Relaxed surfaces of ScTaN (P4/nmm)

Miller indices refer to the conventional cell with roughly a = 3.2 Å, c = 7.9 Å. A slab's termination, or an adsorbate's site, needn't be the most stable one. Unless it was free, the lattice is the bulk crystal's, which may come from another functional.

A (110) slab (8 N, 8 Sc and 8 Ta atoms), relaxed in RPBE:
24
Lattice="4.7166 0 0 0 7.9031 0 0 0 21.9749" pbc="T T F"
Ta 0 3.155 7.445
Ta 2.358 4.748 7.445
N 0 1.137 7.536
N 2.358 6.766 7.536
Sc 2.358 1.053 7.612
Sc 0 6.85 7.612
N 2.358 1.109 9.808
Ta 2.358 3.248 9.756
Ta 0 4.655 9.756
N 0 6.794 9.808
Sc 0 1.115 9.872
Sc 2.358 6.788 9.872
Sc 2.358 1.115 12.103
Sc 0 6.788 12.103
N 0 1.109 12.166
Ta 0 3.248 12.219
Ta 2.358 4.655 12.219
N 2.358 6.794 12.166
Sc 0 1.053 14.362
N 2.358 1.137 14.439
N 0 6.766 14.439
Sc 2.358 6.85 14.362
Ta 2.358 3.155 14.53
Ta 0 4.748 14.53

A (110) slab with O added as an adsorbate (16 N, 1 O, 16 Sc and 16 Ta atoms), relaxed in RPBE with the first 24 atoms held:
49
Lattice="4.7166 7.9031 0 -4.7166 7.9031 0 0 0 21.9749" pbc="T T F"
Ta 0 3.155 6.195
Ta -2.358 4.748 6.195
Ta 2.358 4.748 6.195
Ta 0 11.059 6.195
N 0 1.137 6.286
N -2.358 6.766 6.286
N 2.358 6.766 6.286
N 0 9.04 6.286
Sc 0 6.85 6.362
Sc -2.358 8.956 6.362
Sc 2.358 8.956 6.362
Sc 0 14.753 6.362
Ta 0 4.655 8.506
Ta -2.358 11.152 8.506
Ta 2.358 11.152 8.506
Ta 0 12.558 8.506
Sc 0 1.115 8.622
Sc -2.358 6.788 8.622
N 0 6.794 8.558
Sc 2.358 6.788 8.622
N -2.358 9.012 8.558
Sc 0 9.018 8.622
N 2.358 9.012 8.558
N 0 14.697 8.558
Sc -0.006 6.788 10.85
Sc -2.353 9.018 10.85
Sc 2.362 9.02 10.835
Sc -0.004 14.688 10.835
N -0.002 1.119 10.917
Ta -2.367 4.663 10.925
N -2.361 6.807 10.9
N 2.36 6.783 10.917
N 0.002 9 10.9
Ta 0.01 11.143 10.927
Ta -0.002 3.265 11.03
Ta 2.361 4.637 11.027
Sc -0.016 1.031 13.095
Sc -2.389 6.856 13.09
Sc 2.372 6.871 13.094
Sc 0.028 8.95 13.091
N -0.043 6.798 13.195
N -2.317 9.008 13.195
N 2.365 9.036 13.188
Ta 2.35 11.084 13.204
Ta 0.005 12.623 13.207
N -0.009 14.672 13.188
Ta -0.021 4.811 13.406
Ta -2.343 10.996 13.405
O 1.176 3.952 14.685
